Relaxed structures from a DFT study of Cu on S's site in free-standing monolayer 2H-WS2

They can include metastable forms and reference structures, such as a clean host or a free molecule. Learned potentials proposed many of the starting structures, and made any amorphous part.

A slab (CuS71W36, charge -1), relaxed in HSE06:
108
Lattice="18.9535 0 0 -9.4768 16.4142 0 0 0 19" pbc="T T F"
S -0.006 1.827 7.815
S 3.19 1.815 7.817
S 15.759 1.822 7.817
S -1.596 4.59 7.817
S 1.579 4.562 7.831
S -7.876 15.48 7.819
S 7.896 15.502 7.833
S 6.326 1.823 7.872
S 9.476 1.824 7.882
S 12.623 1.825 7.869
S 4.739 4.559 7.875
S 7.895 4.561 7.886
S 11.048 4.562 7.883
S 14.201 4.568 7.866
S -3.166 7.305 7.869
S 0 7.299 7.864
S 3.16 7.291 7.877
S 6.317 7.296 7.89
S 9.472 7.298 7.892
S 12.629 7.301 7.884
S -4.74 10.032 7.883
S -1.577 10.033 7.877
S 1.583 10.03 7.88
S 4.741 10.03 7.888
S 7.897 10.033 7.89
S 11.054 10.033 7.887
S -6.314 12.76 7.874
S -3.151 12.76 7.875
S 0.005 12.763 7.879
S 3.161 12.763 7.88
S 6.322 12.768 7.878
S 9.477 12.767 7.877
S -4.719 15.491 7.859
S -1.57 15.498 7.875
S 1.579 15.499 7.876
S 4.734 15.5 7.864
W 1.599 2.696 9.347
W 17.345 2.752 9.335
W 0.045 0.005 9.352
W 3.161 -0.001 9.394
W 12.637 0.001 9.427
W 15.801 0.023 9.397
W 4.733 2.724 9.42
W 7.895 2.733 9.44
W 11.055 2.735 9.438
W 14.213 2.735 9.411
W -3.159 5.473 9.412
W -0.016 5.453 9.397
W 3.146 5.457 9.421
W 6.313 5.468 9.441
W 9.473 5.471 9.446
W 12.631 5.474 9.435
W -4.738 8.208 9.439
W -1.58 8.205 9.427
W 1.578 8.201 9.431
W 4.733 8.203 9.444
W 7.894 8.209 9.449
W 11.054 8.211 9.446
W -6.317 10.946 9.441
W -3.155 10.941 9.437
W 0.002 10.94 9.437
W 3.159 10.942 9.441
W 6.319 10.95 9.444
W 9.477 10.95 9.443
W -7.89 13.69 9.422
W -4.733 13.675 9.427
W -1.575 13.676 9.435
W 1.583 13.678 9.437
W 4.742 13.683 9.431
W 7.903 13.697 9.422
W -3.153 16.411 9.426
W 0.003 16.412 9.437
S 1.542 4.489 10.946
S 7.938 15.57 10.947
S 3.118 1.804 10.963
S 6.306 1.817 10.988
S 9.477 1.821 10.996
S 12.648 1.824 10.985
S 15.838 1.835 10.954
S -1.567 4.515 10.954
S 4.721 4.546 10.984
S 7.891 4.555 11
S 11.058 4.558 10.998
S 14.223 4.555 10.975
S -3.152 7.283 10.986
S -0.003 7.268 10.972
S 3.145 7.274 10.99
S 6.311 7.291 11.002
S 9.475 7.296 11.005
S 12.638 7.294 10.998
S -4.735 10.032 10.997
S -1.577 10.023 10.993
S 1.579 10.022 10.994
S 4.737 10.031 11
S 7.897 10.039 11.003
S 11.057 10.039 11.001
S -6.318 12.78 10.989
S -3.157 12.767 10.992
S 0.003 12.765 10.994
S 3.165 12.771 10.994
S 6.328 12.789 10.991
S 9.48 12.789 10.985
S -7.898 15.549 10.965
S -4.746 15.507 10.971
S -1.58 15.501 10.991
S 1.587 15.504 10.992
S 4.759 15.518 10.972
Cu -0.043 1.856 11.185

A slab (CuS71W36, charge -2, net moment 1 μB), relaxed in r2SCAN+rVV10:
108
Lattice="19.0199 0 0 -9.5099 16.4717 0 0 0 19" pbc="T T F"
S 0.004 1.835 7.899
S 3.225 1.82 7.876
S 6.362 1.828 7.935
S 12.667 1.826 7.941
S 15.804 1.811 7.881
S -1.584 4.585 7.899
S 1.6 4.614 7.881
S 4.773 4.585 7.932
S 14.263 4.576 7.946
S -3.171 7.319 7.949
S 0 7.326 7.935
S 3.179 7.334 7.937
S 1.583 10.069 7.948
S 3.16 12.803 7.947
S 6.334 12.807 7.945
S -4.742 15.549 7.931
S -1.579 15.549 7.946
S 1.574 15.548 7.945
S 4.728 15.54 7.923
S 7.893 15.538 7.888
S -7.913 15.558 7.902
S 9.513 1.828 7.952
S 7.937 4.579 7.954
S 11.098 4.577 7.958
S 6.349 7.33 7.955
S 9.516 7.326 7.965
S 12.682 7.323 7.964
S -4.756 10.066 7.963
S -1.588 10.066 7.953
S 4.757 10.069 7.955
S 7.929 10.072 7.961
S 11.097 10.071 7.966
S -6.342 12.814 7.951
S -3.168 12.805 7.952
S -0.004 12.805 7.951
S 9.511 12.817 7.951
W 17.385 2.71 9.421
W 1.649 2.761 9.396
W 9.47 16.464 9.431
W 3.178 0.023 9.468
W 4.765 2.737 9.478
W 7.93 2.743 9.512
W 11.096 2.741 9.515
W 14.265 2.726 9.49
W -3.153 5.478 9.493
W 0.016 5.473 9.47
W 3.168 5.495 9.478
W 6.346 5.493 9.506
W 9.516 5.491 9.522
W 12.687 5.486 9.516
W -4.749 8.233 9.522
W -1.581 8.232 9.507
W 1.585 8.236 9.501
W 4.756 8.239 9.514
W 7.928 8.242 9.523
W 11.1 8.24 9.528
W -6.339 10.99 9.523
W -3.168 10.98 9.52
W -0.002 10.977 9.514
W 3.166 10.979 9.514
W 6.338 10.986 9.518
W 9.51 10.994 9.52
W -4.752 13.73 9.507
W -1.586 13.723 9.513
W 1.58 13.721 9.511
W 4.744 13.723 9.502
W 7.913 13.744 9.496
W -7.924 13.753 9.498
W -3.164 16.468 9.499
W -0.001 16.467 9.512
W 3.16 16.463 9.5
W 6.322 16.468 9.468
S 3.132 1.841 11.03
S 15.885 1.807 11.045
S -1.55 4.501 11.026
S 1.577 4.519 11.023
S 4.746 4.568 11.043
S 0.005 7.292 11.049
S -7.957 15.631 11.03
S -4.768 15.572 11.05
S 7.925 15.612 11.045
S 6.332 1.827 11.062
S 9.511 1.825 11.075
S 12.689 1.82 11.066
Cu 0.029 1.865 11.124
S 7.923 4.574 11.075
S 11.103 4.57 11.079
S 14.286 4.557 11.057
S -3.154 7.3 11.071
S 3.163 7.308 11.063
S 6.338 7.319 11.076
S 9.513 7.323 11.086
S 12.689 7.315 11.083
S -4.752 10.067 11.083
S -1.583 10.057 11.077
S 1.583 10.057 11.074
S 4.752 10.067 11.078
S 7.926 10.078 11.082
S 11.095 10.078 11.085
S -6.347 12.837 11.072
S -3.173 12.815 11.077
S -0.002 12.807 11.076
S 3.167 12.81 11.073
S 6.338 12.828 11.069
S 9.507 12.844 11.062
S -1.59 15.556 11.072
S 1.584 15.552 11.072
S 4.756 15.558 11.051

A slab (CuS71W36, charge -2, net moment 3 μB), relaxed in r2SCAN+rVV10:
108
Lattice="19.0199 0 0 -9.5099 16.4717 0 0 0 19" pbc="T T F"
S 0.001 1.831 7.857
S 3.197 1.824 7.856
S 6.347 1.831 7.916
S 9.51 1.831 7.929
S 12.674 1.831 7.916
S 15.824 1.824 7.857
S -1.592 4.598 7.86
S 1.593 4.599 7.858
S 4.759 4.577 7.914
S 7.928 4.576 7.93
S 11.093 4.576 7.93
S 14.261 4.578 7.914
S -3.174 7.326 7.914
S 0 7.329 7.908
S 3.175 7.326 7.915
S 6.341 7.322 7.93
S 9.51 7.32 7.936
S 12.68 7.322 7.931
S -4.756 10.064 7.93
S -1.585 10.069 7.923
S 1.586 10.069 7.923
S 4.756 10.064 7.93
S 7.925 10.064 7.932
S 11.095 10.065 7.932
S -6.338 12.805 7.916
S -3.168 12.809 7.923
S 0 12.81 7.926
S 3.168 12.808 7.923
S 6.338 12.806 7.916
S 9.51 12.805 7.914
S -7.909 15.539 7.864
S -4.747 15.549 7.907
S 4.747 15.549 7.906
S 7.909 15.538 7.862
S -1.58 15.555 7.923
S 1.581 15.556 7.923
W 3.16 0.011 9.44
W 15.86 0.009 9.44
W 17.419 2.748 9.384
W 1.604 2.751 9.383
W 0.002 5.474 9.44
W 9.508 16.462 9.387
W 6.338 0 9.475
W 9.51 0 9.485
W 12.683 -0.001 9.474
W 4.745 2.736 9.46
W 7.921 2.743 9.487
W 11.099 2.743 9.487
W 14.276 2.738 9.461
W -3.159 5.488 9.46
W 3.158 5.487 9.46
W 6.338 5.489 9.485
W 9.51 5.489 9.493
W 12.684 5.489 9.485
W -4.75 8.231 9.487
W -1.588 8.232 9.475
W 1.587 8.232 9.475
W 4.751 8.231 9.487
W 7.924 8.235 9.493
W 11.096 8.235 9.493
W -6.339 10.987 9.488
W -3.169 10.982 9.486
W 0 10.98 9.484
W 3.17 10.981 9.486
W 6.339 10.986 9.488
W 9.51 10.987 9.486
W -7.924 13.735 9.462
W -4.758 13.725 9.476
W -1.585 13.726 9.484
W 1.585 13.726 9.484
W 4.757 13.726 9.475
W 7.925 13.735 9.462
S 3.115 1.829 11.004
S 6.321 1.828 11.035
S 9.51 1.828 11.046
S 12.7 1.828 11.035
S 15.905 1.829 11.003
S -1.554 4.523 11
S 1.556 4.524 11.001
S 4.737 4.565 11.025
S 7.92 4.572 11.048
S 11.101 4.572 11.048
S 14.283 4.565 11.026
S -3.16 7.304 11.037
S 0 7.296 11.018
S 3.16 7.304 11.037
S 6.334 7.317 11.048
S 12.687 7.317 11.048
S -4.753 10.065 11.046
S -1.582 10.059 11.042
S 1.583 10.06 11.042
S 4.753 10.065 11.046
S 7.926 10.072 11.048
S 11.094 10.073 11.048
S -6.348 12.828 11.038
S -3.175 12.816 11.042
S 0 12.81 11.044
S 3.175 12.815 11.042
S 6.348 12.828 11.037
S 9.51 12.83 11.03
S -7.953 15.609 10.999
S -4.775 15.567 11.019
S -1.59 15.558 11.042
S 1.59 15.559 11.041
S 4.775 15.567 11.019
S 7.952 15.607 11
Cu 0.004 1.836 11.144
S 9.51 7.319 11.052

A slab (CuS71W36, charge +1), relaxed in rev-vdW-DF2:
108
Lattice="19.0394 0 0 -9.5197 16.4886 0 0 0 19" pbc="T T F"
S 0 1.832 7.757
S 3.175 1.849 7.793
S 6.346 1.839 7.84
S 9.519 1.837 7.847
S 12.694 1.839 7.84
S 15.863 1.849 7.791
S -1.602 4.574 7.792
S 1.602 4.574 7.793
S 4.764 4.583 7.841
S 7.934 4.582 7.85
S 11.105 4.582 7.849
S 14.275 4.583 7.84
S -3.179 7.324 7.84
S 0 7.327 7.831
S 3.179 7.324 7.84
S 6.349 7.328 7.85
S 12.69 7.328 7.849
S -4.764 10.074 7.847
S -1.589 10.075 7.84
S 1.589 10.074 7.84
S 4.764 10.074 7.847
S 7.934 10.074 7.849
S 11.105 10.074 7.849
S -6.353 12.822 7.84
S -3.176 12.823 7.84
S 0 12.824 7.841
S 3.176 12.823 7.84
S 6.353 12.821 7.84
S 9.52 12.819 7.84
S -7.946 15.562 7.792
S -4.761 15.573 7.831
S -1.587 15.576 7.84
S 1.587 15.576 7.84
S 4.761 15.573 7.831
S 7.945 15.562 7.791
S 9.519 7.328 7.853
W -0.001 0.026 9.335
W -1.564 2.735 9.337
W 1.563 2.735 9.337
W 3.144 0.017 9.378
W 6.34 0.005 9.411
W 9.52 0.002 9.418
W 12.699 0.005 9.411
W 15.896 0.017 9.378
W 4.746 2.748 9.41
W 7.929 2.75 9.423
W 11.11 2.75 9.423
W 14.293 2.748 9.409
W -3.167 5.484 9.409
W 0 5.462 9.379
W 3.166 5.484 9.41
W 6.345 5.496 9.424
W 9.52 5.496 9.428
W 12.694 5.496 9.423
W -1.588 8.236 9.411
W 1.588 8.236 9.411
W 4.759 8.24 9.423
W 7.933 8.244 9.428
W 11.106 8.244 9.428
W 14.28 8.24 9.423
W -6.35 10.995 9.423
W -3.175 10.991 9.418
W 0 10.989 9.415
W 3.175 10.991 9.418
W 6.35 10.995 9.423
W 9.52 10.993 9.424
W -4.768 13.744 9.411
W -1.59 13.742 9.415
W 1.59 13.742 9.414
W 4.767 13.743 9.411
W -7.94 13.752 9.409
W 7.94 13.752 9.409
S 3.113 1.828 10.956
S 6.331 1.831 10.99
S 9.52 1.831 10.996
S 12.708 1.831 10.99
S 15.927 1.828 10.955
S -1.553 4.529 10.955
S 1.553 4.53 10.956
S 4.751 4.575 10.991
S 7.93 4.578 11.002
S 11.109 4.578 11.001
S 14.288 4.575 10.99
S -3.165 7.315 10.99
S 0 7.297 10.971
S 3.165 7.315 10.991
S 6.343 7.326 11.002
S 9.52 7.328 11.005
S 12.696 7.327 11.002
S -4.759 10.077 10.996
S -1.585 10.069 10.989
S 1.585 10.069 10.989
S 4.759 10.077 10.996
S 7.933 10.08 11.002
S 11.106 10.08 11.002
S -6.354 12.838 10.99
S -3.179 12.829 10.989
S 0 12.824 10.988
S 3.179 12.829 10.989
S 6.354 12.838 10.99
S 9.519 12.835 10.99
S -7.96 15.628 10.955
S -4.787 15.588 10.971
S -1.594 15.575 10.989
S 1.594 15.575 10.989
S 4.787 15.588 10.97
S 7.961 15.627 10.954
Cu -0.003 1.825 11.243

A slab (CuS71W36, net moment 1 μB), relaxed in rev-vdW-DF2:
108
Lattice="19.0394 0 0 -9.5197 16.4886 0 0 0 19" pbc="T T F"
S 0.001 1.845 7.798
S 3.212 1.83 7.797
S 15.83 1.831 7.8
S -1.598 4.582 7.82
S 1.6 4.588 7.815
S -7.95 15.577 7.838
S 7.948 15.575 7.836
S 6.361 1.832 7.856
S 9.52 1.832 7.868
S 12.679 1.832 7.858
S 4.771 4.588 7.858
S 7.939 4.586 7.872
S 11.103 4.585 7.873
S 14.271 4.587 7.861
S -3.179 7.327 7.871
S 0 7.321 7.866
S 3.18 7.329 7.868
S 6.352 7.336 7.879
S 9.521 7.337 7.885
S 12.689 7.335 7.881
S -4.765 10.077 7.884
S -1.589 10.071 7.876
S 1.588 10.071 7.875
S 4.765 10.078 7.882
S 7.937 10.084 7.887
S 11.104 10.084 7.888
S -6.356 12.829 7.878
S -3.175 12.817 7.874
S -0.001 12.816 7.873
S 3.173 12.817 7.872
S 6.355 12.828 7.877
S 9.52 12.833 7.883
S -4.753 15.564 7.855
S -1.583 15.566 7.865
S 1.582 15.566 7.864
S 4.751 15.563 7.854
W 1.627 2.72 9.343
W 17.417 2.709 9.348
W 3.168 0.019 9.406
W 6.348 0.001 9.433
W 12.69 0 9.433
W 15.87 0.016 9.406
W -0.007 0.058 9.393
W 4.764 2.743 9.42
W 7.935 2.748 9.443
W 11.105 2.748 9.444
W 14.277 2.742 9.423
W 0.002 5.458 9.409
W 3.171 5.485 9.426
W 6.35 5.497 9.446
W 12.691 5.496 9.448
W 15.87 5.482 9.43
W -1.587 8.232 9.445
W 1.588 8.233 9.444
W -4.762 13.743 9.444
W -1.588 13.738 9.445
W 1.587 13.737 9.445
W 4.761 13.742 9.443
W -7.939 13.765 9.449
W 7.937 13.764 9.448
W 0 16.486 9.441
W 9.52 5.499 9.453
W -4.759 8.241 9.456
W 4.76 8.242 9.454
W 7.934 8.25 9.461
W 11.106 8.25 9.462
W -6.349 11.001 9.461
W -3.173 10.989 9.454
W 0 10.985 9.45
W 3.173 10.989 9.452
W 6.349 11.001 9.459
W 9.52 11.004 9.463
S 3.147 1.828 10.983
S 6.339 1.831 11.009
S 9.52 1.829 11.018
S 12.7 1.829 11.01
S 15.892 1.822 10.986
S -1.564 4.504 10.974
S 1.569 4.508 10.973
S 4.755 4.57 11.005
S 7.931 4.577 11.023
S 11.108 4.576 11.024
S 14.286 4.569 11.008
S -3.165 7.306 11.02
S 0.001 7.288 11.002
S 3.167 7.307 11.018
S 6.344 7.324 11.029
S 9.52 7.329 11.034
S 12.696 7.324 11.031
S -4.759 10.076 11.031
S -1.585 10.064 11.025
S 1.585 10.064 11.024
S 4.759 10.076 11.03
S 7.933 10.085 11.037
S 11.106 10.085 11.038
S -6.351 12.846 11.026
S -3.176 12.828 11.023
S 0 12.822 11.021
S 3.175 12.827 11.022
S 6.35 12.845 11.025
S 9.519 12.85 11.029
S -7.952 15.647 10.991
S -4.774 15.588 10.999
S -1.591 15.574 11.015
S 1.59 15.573 11.015
S 4.772 15.586 10.999
S 7.946 15.644 10.993
Cu 0.007 1.911 11.203

A slab (CuS71W36, charge -1, net moment 2 μB), relaxed in rev-vdW-DF2:
108
Lattice="19.0394 0 0 -9.5197 16.4886 0 0 0 19" pbc="T T F"
S 0 1.832 7.844
S 3.195 1.828 7.834
S 15.846 1.828 7.834
S -1.594 4.6 7.834
S 1.593 4.6 7.834
S -7.92 15.557 7.835
S 7.92 15.556 7.834
S 6.352 1.832 7.881
S 9.52 1.833 7.891
S 12.688 1.832 7.88
S 4.763 4.582 7.881
S 7.934 4.58 7.893
S 11.105 4.58 7.892
S 14.276 4.582 7.881
S -3.176 7.333 7.88
S 0 7.336 7.873
S 3.176 7.333 7.881
S 6.347 7.329 7.893
S 9.52 7.328 7.897
S 12.692 7.329 7.893
S -4.76 10.076 7.891
S -1.587 10.08 7.884
S 1.587 10.08 7.884
S 4.76 10.076 7.891
S 7.933 10.075 7.892
S 11.107 10.075 7.893
S -6.344 12.82 7.881
S -3.17 12.822 7.884
S 0 12.825 7.886
S 3.171 12.823 7.884
S 6.345 12.82 7.881
S 9.52 12.82 7.881
S -4.753 15.569 7.873
S -1.583 15.571 7.884
S 1.583 15.571 7.884
S 4.754 15.569 7.873
W 3.163 0.007 9.427
W 15.878 0.006 9.427
W 4.753 2.741 9.444
W 14.287 2.741 9.444
W 1.604 2.757 9.382
W 17.437 2.758 9.382
W -3.164 5.494 9.444
W -0.001 5.484 9.427
W 3.163 5.494 9.444
W 7.931 13.749 9.444
W -7.93 13.75 9.444
W 9.519 16.47 9.383
W 6.347 -0.001 9.454
W 12.693 -0.001 9.454
W 7.931 2.746 9.465
W 11.109 2.746 9.464
W 6.344 5.495 9.463
W 9.52 5.494 9.469
W 12.696 5.495 9.463
W -4.757 8.243 9.465
W -1.586 8.245 9.454
W 1.586 8.245 9.454
W 4.757 8.243 9.465
W 7.932 8.245 9.47
W 11.107 8.245 9.47
W -6.346 10.995 9.465
W -3.172 10.993 9.462
W 0 10.993 9.46
W 3.172 10.994 9.462
W 6.346 10.995 9.464
W 9.52 10.995 9.463
W -4.759 13.74 9.454
W -1.587 13.741 9.46
W 1.587 13.741 9.46
W 4.759 13.741 9.454
W 0 16.487 9.462
S 3.125 1.83 11.005
S 6.332 1.829 11.031
S 9.52 1.829 11.038
S 12.707 1.829 11.031
S 15.915 1.83 11.004
S -1.561 4.54 11.004
S 1.56 4.539 11.004
S 4.745 4.572 11.023
S 7.928 4.577 11.04
S 11.111 4.577 11.04
S 14.294 4.572 11.023
S -3.163 7.318 11.031
S 0 7.31 11.015
S 3.163 7.317 11.031
S 6.341 7.325 11.041
S 9.52 7.328 11.044
S 12.698 7.325 11.041
S -4.757 10.078 11.038
S -1.585 10.073 11.035
S 1.585 10.073 11.035
S 4.758 10.078 11.038
S 7.933 10.082 11.04
S 11.106 10.082 11.041
S -6.351 12.838 11.031
S -3.176 12.828 11.035
S 0 12.825 11.035
S 3.176 12.828 11.035
S 6.351 12.838 11.031
S 9.52 12.841 11.023
S -7.955 15.616 11.004
S -4.776 15.582 11.015
S -1.591 15.573 11.035
S 1.591 15.573 11.035
S 4.776 15.582 11.015
S 7.955 15.615 11.005
Cu 0.001 1.834 11.166
